Relaxed structures: Pa-3 MgTe2(110) on F-43m BN(110)

1 cell of MgTe2(110) on 8 of BN(110), with [001] along [001]; the film is strained by +2.5% and +2.5% in the plane and −1.4% along its normal. The learned potential PET-MAD placed the film on the substrate, for up to three pairs of terminations. DFT then relaxed up to 6 Å on each side of the interface, with the rest of the substrate held and the rest of the film rigid, and the same atoms of each slab alone.

The strained slab of Pa-3 MgTe2(110) alone (18 Mg and 36 Te atoms), relaxed in r2SCAN+rVV10:
54
Lattice="0 7.2211 0 -10.2122 0 0 0 0 35.84" pbc="T T F"
Te -3.574 0.742 6.913
Te -7.682 0.47 7.999
Te -9.812 5.875 8.063
Mg -3.634 3.154 8.411
Mg -8.863 3.091 8.565
Te -3.689 6.121 9.006
Te -1.192 2.329 9.475
Mg -6.215 6.871 10.436
Mg -1.048 6.666 10.49
Te -7.257 4.101 10.602
Te -5.091 2.379 10.674
Te -1.064 3.976 11.724
Te -8.722 0.372 11.856
Te -2.494 0.42 13.007
Mg -8.726 3.209 13.01
Mg -3.621 3.21 13.007
Te -4.743 5.997 13.012
Te -8.726 6.013 14.134
Te -6.178 2.399 14.341
Te -10.158 2.388 15.461
Te -2.191 4.026 15.464
Mg -6.171 6.816 15.463
Mg -1.065 6.814 15.464
Te -6.169 4.011 16.591
Te -3.615 0.403 16.794
Te -7.601 0.42 17.917
Mg -8.727 3.21 17.917
Mg -3.62 3.209 17.92
Te -9.849 5.997 17.922
Te -3.62 6.013 19.045
Te -1.072 2.399 19.251
Te -5.052 2.388 20.371
Te -7.297 4.026 20.375
Mg -6.171 6.814 20.374
Mg -1.065 6.816 20.373
Te -1.063 4.011 21.502
Te -8.721 0.403 21.704
Te -2.494 0.42 22.827
Mg -8.726 3.209 22.83
Mg -3.621 3.21 22.827
Te -4.743 5.997 22.832
Te -8.723 6.044 23.982
Te -6.179 2.434 24.091
Te -2.139 4.04 25.149
Te -10.196 2.306 25.234
Mg -6.185 6.969 25.325
Mg -1.03 6.766 25.39
Te -6.034 4.096 26.343
Te -3.555 0.28 26.83
Mg -8.573 3.328 27.251
Mg -3.607 3.239 27.385
Te -7.644 0.564 27.739
Te -9.756 5.942 27.811
Te -3.703 5.637 28.907
